Relaxed crystal structures

CsAgCdS2 (Cmme), relaxed in r2SCAN+rVV10:
{"group": "Cmme", "cell": {"a": 6.326, "b": 14.145, "c": 6.168}, "sites": [["Cs", "4g", 0, 0.25, 0.2335], ["Ag", "4c", 0, 0, 0], ["Cd", "4b", 0.25, 0, 0.5], ["S", "8m", 0, 0.1108, 0.7129]]}

CsSbS2 (Cm), relaxed in r2SCAN+rVV10:
{"group": "Cm", "cell": {"a": 7.183, "b": 4.059, "c": 8.337, "beta": 106.1}, "sites": [["Cs", "2a", 0.5, 0, 0.5], ["Sb", "2a", 0.0456, 0, -0.0005], ["S", "2a", 0.7348, 0, 0.188], ["S", "2a", 0.2764, 0, 0.811]]}

Cs2Te2S (Cc), relaxed in r2SCAN+rVV10:
{"group": "Cc", "cell": {"a": 8.261, "b": 11.682, "c": 8.358, "beta": 88.34}, "sites": [["Cs", "4a", 0.02, 0.4255, 0.16], ["Cs", "4a", 0.0639, 0.9007, 0.8608], ["Te", "4a", 0.0724, 0.2212, 0.8097], ["Te", "4a", 0.8045, 0.1522, 1.0027], ["S", "4a", 0.2869, 0.1776, 0.9899]]}

CsSCN (Pnma), relaxed in r2SCAN+rVV10:
{"group": "Pnma", "cell": {"a": 7.876, "b": 6.185, "c": 8.353}, "sites": [["Cs", "4c", 0.1767, 0.25, 0.1092], ["S", "4c", 0.0147, 0.25, 0.6911], ["C", "4c", 0.1687, 0.25, 0.5606], ["N", "4c", 0.2834, 0.25, 0.4697]]}

CsTlTeS2 (Cc), relaxed in r2SCAN+rVV10:
{"group": "Cc", "cell": {"a": 7.537, "b": 10.967, "c": 7.711, "beta": 88.82}, "sites": [["Cs", "4a", 0, 0.4375, 0.16], ["Tl", "4a", 0.0357, 0.8983, 0.8517], ["Te", "4a", 0.0394, 0.2169, 0.7994], ["S", "4a", 0.2861, 0.2076, 0.995], ["S", "4a", 0.8171, 0.1284, 0.9911]]}

CsTlTeS2 (Cmc21), relaxed in r2SCAN+rVV10:
{"group": "Cmc2_1", "cell": {"a": 7.408, "b": 11.375, "c": 7.666}, "sites": [["Cs", "4a", 0, 0.0919, 0], ["Tl", "4a", 0, 0.4298, 0.1442], ["Te", "4a", 0, 0.2328, 0.5479], ["S", "8b", 0.2491, 0.3382, 0.8718]]}

CsKTeS2 (Cmc21), relaxed in r2SCAN+rVV10:
{"group": "Cmc2_1", "cell": {"a": 7.765, "b": 10.718, "c": 7.778}, "sites": [["Cs", "4a", 0, 0.0675, 0], ["K", "4a", 0, 0.3901, 0.1934], ["Te", "4a", 0, 0.2878, 0.6421], ["S", "8b", 0.2341, 0.3353, 0.8371]]}

CsTlSeS2 (Cc), relaxed in r2SCAN+rVV10:
{"group": "Cc", "cell": {"a": 7.381, "b": 10.654, "c": 7.637, "beta": 90.07}, "sites": [["Cs", "4a", 0, 0.4403, 0.16], ["Tl", "4a", 0.044, 0.8981, 0.8671], ["Se", "4a", 0.0408, 0.2149, 0.8195], ["S", "4a", 0.282, 0.2099, 0.9949], ["S", "4a", 0.8255, 0.1352, 0.9915]]}

Cs2TeSeS (Pnma), relaxed in r2SCAN+rVV10:
{"group": "Pnma", "cell": {"a": 15.568, "b": 10.523, "c": 4.478}, "sites": [["Cs", "8d", 0.1285, 0.9499, 0.215], ["Te", "4c", 0.1311, 0.25, 0.6381], ["Se", "4c", 0.0001, 0.25, 0.2846], ["S", "4c", 0.2481, 0.25, 0.2733]]}
